Relaxed structures: P-3m1 CaO2H2(0001) on R-3m Sb2Te3(0001)

4 cells of CaO2H2(0001) on 3 of Sb2Te3(0001), with [2-1-10] along [10-10]; the film is strained by +3.8% and +3.8% in the plane and −2.8% along its normal. The learned potential PET-MAD placed the film on the substrate, for up to three pairs of terminations. DFT then relaxed up to 6 Å on each side of the interface, with the rest of the substrate held and the rest of the film rigid, and the same atoms of each slab alone.

The interface (16 Ca, 32 H, 32 O, 18 Sb and 27 Te atoms), relaxed in r2SCAN+rVV10:
125
Lattice="0 7.4168 0 -6.4231 -3.7084 0 0 0 64" pbc="T T F"
Te -4.277 0 7.734
Te -6.418 3.709 7.734
Te -2.136 3.709 7.734
Sb -4.278 -2.469 9.425
Sb -6.419 1.239 9.425
Sb -2.137 1.239 9.425
Te -6.421 -1.234 11.397
Te -2.139 -1.234 11.397
Te -4.28 2.474 11.397
Sb -4.282 0 13.365
Sb 0 0 13.365
Sb -2.141 3.708 13.365
Te -4.282 -2.472 15.066
Te -2.141 1.236 15.066
Te 0 4.944 15.066
Te -2.141 -1.236 18.095
Te -4.282 2.472 18.095
Te 0 2.472 18.095
Sb -4.282 0 19.796
Sb 0 0 19.796
Sb -2.141 3.708 19.796
Te -4.282 -2.472 21.77
Te -2.141 1.236 21.77
Te 0 4.944 21.77
Sb -2.141 -1.236 23.744
Sb -4.282 2.472 23.744
Sb 0 2.472 23.744
Te -4.282 0 25.445
Te 0 0 25.445
Te -2.141 3.708 25.445
Te -4.282 -2.472 28.474
Te -2.141 1.236 28.474
Te 0 4.944 28.474
Sb -2.141 -1.236 30.175
Sb -4.282 2.472 30.175
Sb 0 2.472 30.175
Te -4.275 -0.005 32.156
Te -2.141 3.715 32.156
Te -0.006 7.412 32.156
Sb -6.407 1.225 34.136
Sb -2.14 1.253 34.136
Sb -4.298 4.933 34.137
Te -2.14 6.18 35.772
Te -6.422 -1.238 35.853
Te -4.281 2.47 35.854
H -5.344 4.252 38.25
H -5.334 0.599 38.251
H -2.174 2.425 38.25
H -2.142 6.139 38.338
O -5.349 0.582 39.212
O -2.155 2.425 39.211
O -5.352 4.271 39.211
O -2.144 6.134 39.298
Ca -3.216 0.575 40.322
Ca -6.422 2.426 40.321
Ca -0.003 2.426 40.276
Ca -3.217 4.276 40.319
O -4.303 -1.284 41.4
O -1.064 0.588 41.401
O -4.285 2.426 41.415
O -1.065 4.264 41.4
H -4.322 -1.289 42.364
H -1.06 0.592 42.365
H -4.286 2.423 42.379
H -1.062 4.246 42.364
H -5.367 0.557 42.911
H -2.15 2.41 42.911
H -5.367 4.268 42.911
H -2.157 6.118 42.911
O -5.365 0.559 43.875
O -2.154 2.413 43.875
O -5.365 4.268 43.875
O -2.154 6.122 43.875
Ca -3.224 0.56 44.972
Ca -0.013 2.414 44.972
Ca -3.224 4.269 44.972
Ca -0.013 6.123 44.972
O -4.294 -1.297 46.069
O -1.083 0.557 46.069
O -4.294 2.411 46.069
O -1.083 4.266 46.069
H -4.295 -1.298 47.037
H -1.083 0.557 47.037
H -4.295 2.411 47.037
H -1.083 4.265 47.037
H -5.367 0.559 47.506
H -2.155 2.414 47.506
H -5.367 4.268 47.506
H -2.155 6.122 47.506
O -5.365 0.559 48.473
O -2.154 2.413 48.473
O -5.365 4.268 48.473
O -2.154 6.122 48.473
Ca -3.224 0.56 49.57
Ca -0.013 2.414 49.57
Ca -3.224 4.269 49.57
Ca -0.013 6.123 49.57
O -4.294 -1.297 50.667
O -1.083 0.557 50.667
O -4.294 2.411 50.667
O -1.083 4.266 50.667
H -4.298 -1.296 51.63
H -1.086 0.558 51.63
H -4.298 2.412 51.63
H -1.086 4.266 51.63
H -5.373 0.556 52.184
H -2.162 2.411 52.184
H -5.373 4.265 52.184
H -2.162 6.119 52.184
O -5.369 0.56 53.145
O -2.158 2.414 53.145
O -5.369 4.268 53.145
O -2.158 6.122 53.145
Ca -3.229 0.561 54.23
Ca -0.017 2.415 54.23
Ca -3.229 4.269 54.23
Ca -0.017 6.123 54.23
O -4.301 -1.295 55.311
O -1.089 0.559 55.311
O -4.301 2.413 55.311
O -1.089 4.267 55.311
H -4.297 -1.297 56.27
H -1.085 0.557 56.27
H -4.297 2.411 56.27
H -1.085 4.265 56.27

The strained slab of P-3m1 CaO2H2(0001) alone (16 Ca, 32 H and 32 O atoms), relaxed in r2SCAN+rVV10:
80
Lattice="0 7.4168 0 -6.4231 -3.7084 0 0 0 32" pbc="T T F"
H -5.388 0.5 6.998
H -2.176 2.354 6.998
H -5.388 4.208 6.998
H -2.176 6.062 6.998
O -5.39 0.504 7.958
O -2.179 2.358 7.958
O -5.39 4.212 7.958
O -2.179 6.066 7.958
Ca -3.249 0.503 9.041
Ca -0.037 2.357 9.041
Ca -3.249 4.212 9.041
Ca -0.037 6.066 9.041
O -4.32 -1.351 10.134
O -1.108 0.504 10.134
O -4.32 2.358 10.134
O -1.108 4.212 10.134
H -4.322 -1.354 11.098
H -1.11 0.5 11.098
H -4.322 2.354 11.098
H -1.11 4.208 11.098
H -5.405 0.498 11.639
H -2.193 2.352 11.639
H -5.405 4.206 11.639
H -2.193 6.061 11.639
O -5.408 0.5 12.603
O -2.196 2.354 12.603
O -5.408 4.208 12.603
O -2.196 6.062 12.603
Ca -3.267 0.501 13.701
Ca -0.056 2.355 13.701
Ca -3.267 4.209 13.701
Ca -0.056 6.063 13.701
O -4.337 -1.356 14.798
O -1.125 0.498 14.798
O -4.337 2.352 14.798
O -1.125 4.206 14.798
H -4.337 -1.357 15.765
H -1.126 0.497 15.765
H -4.337 2.351 15.765
H -1.126 4.206 15.765
H -5.409 0.5 16.234
H -2.197 2.354 16.234
H -5.409 4.208 16.234
H -2.197 6.063 16.234
O -5.408 0.5 17.201
O -2.196 2.354 17.201
O -5.408 4.208 17.201
O -2.196 6.062 17.201
Ca -3.267 0.501 18.298
Ca -0.056 2.355 18.298
Ca -3.267 4.209 18.298
Ca -0.056 6.063 18.298
O -4.337 -1.356 19.395
O -1.125 0.498 19.395
O -4.337 2.352 19.395
O -1.125 4.206 19.395
H -4.34 -1.356 20.358
H -1.128 0.498 20.358
H -4.34 2.353 20.358
H -1.128 4.207 20.358
H -5.416 0.497 20.912
H -2.204 2.351 20.912
H -5.416 4.205 20.912
H -2.204 6.059 20.912
O -5.412 0.5 21.873
O -2.2 2.355 21.873
O -5.412 4.209 21.873
O -2.2 6.063 21.873
Ca -3.271 0.502 22.959
Ca -0.06 2.356 22.959
Ca -3.271 4.21 22.959
Ca -0.06 6.064 22.959
O -4.343 -1.355 24.039
O -1.132 0.499 24.039
O -4.343 2.354 24.039
O -1.132 4.208 24.039
H -4.339 -1.357 24.998
H -1.128 0.498 24.998
H -4.339 2.352 24.998
H -1.128 4.206 24.998
